Relaxed structures: R-3 CaSnO3(10-14) on Amm2 BaTiO3(010)

1 cell of CaSnO3(10-14) on 2 of BaTiO3(010), with [1-210] along [001]; the film is strained by +3.3% and −2.4% in the plane and −0.2% along its normal. The learned potential PET-MAD placed the film on the substrate, for up to three pairs of terminations. DFT then relaxed up to 6 Å on each side of the interface, with the rest of the substrate held and the rest of the film rigid, and the same atoms of each slab alone.

The interface (14 Ba, 14 Ca, 84 O, 14 Sn and 14 Ti atoms), relaxed in r2SCAN+rVV10:
140
Lattice="0 5.6833 0 -7.9432 0 0 0 0 53.76" pbc="T T F"
O -5.959 1.417 6.889
O -1.988 1.417 6.889
Ba -7.94 0.006 7.949
Ba -3.968 0.006 7.949
O -3.977 3.015 8.046
O -0.005 3.015 8.046
Ti -5.948 2.628 8.132
Ti -1.976 2.628 8.132
O -5.961 4.432 9.432
O -1.989 4.432 9.432
O -5.957 1.513 9.552
O -1.985 1.513 9.552
O -3.975 0.065 10.882
O -0.003 0.065 10.882
Ba -7.94 2.854 10.931
Ba -3.969 2.854 10.931
Ti -5.951 5.599 10.878
Ti -1.98 5.599 10.878
O -5.957 1.513 12.342
O -1.986 1.513 12.342
O -5.957 4.354 12.295
O -1.986 4.354 12.295
Ba -3.972 0.007 13.736
Ba 0 0.007 13.736
Ti -5.957 2.783 13.736
Ti -1.986 2.783 13.736
O -3.972 2.919 13.736
O 0 2.919 13.736
O -5.957 1.513 15.129
O -1.986 1.513 15.129
O -5.957 4.354 15.176
O -1.986 4.354 15.176
O -3.972 0.078 16.57
O 0 0.078 16.57
Ba -3.972 2.849 16.57
Ba 0 2.849 16.57
Ti -5.957 5.625 16.57
Ti -1.986 5.625 16.57
O -5.957 1.513 18.01
O -1.986 1.513 18.01
O -5.957 4.354 17.964
O -1.986 4.354 17.964
Ba -3.972 0.007 19.404
Ba 0 0.007 19.404
Ti -5.957 2.783 19.404
Ti -1.986 2.783 19.404
O -3.972 2.919 19.404
O 0 2.919 19.404
O -5.957 1.522 20.79
O -1.994 1.515 20.79
O -1.986 4.362 20.835
O -5.97 4.359 20.869
Ba -7.928 2.85 22.241
Ba -3.982 2.854 22.225
Ti -1.938 5.625 22.227
O -3.994 0.051 22.25
O -0.026 0.094 22.25
Ti -5.912 5.622 22.267
O -2.041 1.501 23.633
O -1.947 4.327 23.607
O -5.933 1.536 23.665
O -5.991 4.397 23.684
Ba -3.915 0.008 25.048
Ti -2.051 2.784 25.039
Ba -7.937 0.038 25.05
Ti -5.984 2.727 25.146
O -0.004 2.73 25.137
O -3.957 3.078 25.14
O -2.131 1.42 26.366
O -5.613 1.468 26.357
O -1.759 4.222 26.403
O -6.398 4.04 26.805
Sn -0.338 3.311 27.528
Ca -4.005 3.082 27.669
O -7.817 1.463 28.062
Ca -6.01 0.19 28.171
Sn -1.78 0.636 28.32
O -3.616 5.387 28.444
O -2.065 2.66 28.653
O -0.415 4.796 28.893
O -4.921 1.892 29.547
O -5.782 4.876 30.3
O -2.006 0.724 30.423
Sn -3.953 0.19 30.532
Ca -1.604 3.072 30.831
Ca -7.746 0.232 30.876
Sn -5.379 3.034 31.172
O -7.308 2.397 31.439
O -3.564 4.038 31.431
O -4.467 1.349 32.131
O -0.622 4.674 32.515
O -1.519 2.001 33.239
O -5.722 3.702 33.164
Sn -7.621 3.01 33.48
Ca -3.495 3.033 33.687
Ca -5.224 0.152 33.931
Sn -1.098 0.173 34.138
O -7.201 1.181 34.38
O -2.998 5.166 34.453
O -0.156 4.191 35.102
O -4.254 1.833 35.486
O -1.411 0.86 36.135
O -5.152 4.842 36.209
Sn -3.31 0.168 36.451
Ca -7.127 0.191 36.657
Ca -0.913 2.993 36.902
Sn -4.731 3.015 37.109
O -6.63 2.324 37.424
O -2.89 4.023 37.351
O -3.788 1.349 38.072
O -7.886 4.674 38.457
O -5.043 3.702 39.106
O -0.84 2.001 39.18
Sn -6.942 3.01 39.422
Ca -2.816 3.033 39.628
Ca -4.545 0.152 39.873
Sn -0.42 0.173 40.079
O -6.522 1.181 40.322
O -2.319 5.166 40.395
O -7.421 4.191 41.043
O -3.575 1.833 41.428
O -0.732 0.853 42.063
O -4.457 4.829 42.178
Sn -2.625 0.164 42.4
Ca -6.437 0.187 42.587
Ca -0.207 2.97 42.8
Sn -4.045 2.994 43.075
O -2.2 4.006 43.296
O -5.932 2.306 43.367
O -3.125 1.332 44.026
O -7.241 4.605 44.26
O -0.195 1.947 45.054
O -4.323 3.635 45.135
Sn -6.303 2.967 45.374
Ca -1.975 3.213 45.501
Ca -3.919 0.109 45.772
Sn -7.71 0.075 45.893
O -5.906 1.127 46.177
O -1.705 5.347 46.255
O -6.909 4.156 46.864

The strained slab of R-3 CaSnO3(10-14) alone (14 Ca, 42 O and 14 Sn atoms), relaxed in r2SCAN+rVV10:
70
Lattice="0 5.6833 0 -7.9432 0 0 0 0 33.6" pbc="T T F"
O -1.144 4.703 6.728
O -6.354 3.512 7.338
O -2.14 2.054 7.412
Sn -0.345 3.104 7.698
Ca -4.133 3.064 7.8
Ca -6.079 5.649 8.08
Sn -1.745 0.214 8.213
O -3.725 5.226 8.443
O -7.856 1.235 8.53
O -0.806 4.252 9.325
O -4.924 1.849 9.556
O -2.121 0.87 10.214
O -5.85 4.857 10.286
Sn -4.008 0.186 10.502
Ca -7.84 0.21 10.786
Ca -1.614 2.989 11.002
Sn -5.422 3.016 11.183
O -3.594 4.035 11.396
O -7.312 2.328 11.517
O -4.475 1.345 12.15
O -0.629 4.67 12.535
O -5.729 3.697 13.184
O -1.527 1.996 13.258
Sn -7.628 3.005 13.499
Ca -3.503 3.028 13.706
Ca -5.232 0.147 13.951
Sn -1.106 0.169 14.157
O -7.208 1.177 14.4
O -3.006 5.162 14.473
O -0.164 4.186 15.121
O -4.261 1.828 15.505
O -1.418 0.856 16.154
O -5.159 4.838 16.229
Sn -3.317 0.164 16.47
Ca -7.135 0.187 16.677
Ca -0.921 2.989 16.922
Sn -4.738 3.011 17.128
O -6.638 2.32 17.444
O -2.897 4.018 17.371
O -3.796 1.345 18.092
O -7.894 4.67 18.476
O -5.051 3.697 19.125
O -0.848 1.996 19.2
Sn -6.949 3.005 19.441
Ca -2.824 3.028 19.648
Ca -4.553 0.147 19.892
Sn -0.427 0.169 20.099
O -6.529 1.177 20.341
O -2.327 5.162 20.415
O -7.428 4.186 21.063
O -3.583 1.828 21.447
O -0.74 0.849 22.082
O -4.464 4.825 22.197
Sn -2.632 0.159 22.419
Ca -6.444 0.182 22.607
Ca -0.215 2.965 22.819
Sn -4.052 2.99 23.094
O -2.208 4.001 23.315
O -5.94 2.302 23.386
O -3.133 1.328 24.045
O -7.248 4.601 24.279
O -0.202 1.942 25.073
O -4.331 3.631 25.154
Sn -6.31 2.963 25.393
Ca -1.983 3.209 25.521
Ca -3.926 0.105 25.791
Sn -7.718 0.071 25.913
O -5.913 1.123 26.196
O -1.713 5.343 26.274
O -6.916 4.152 26.883
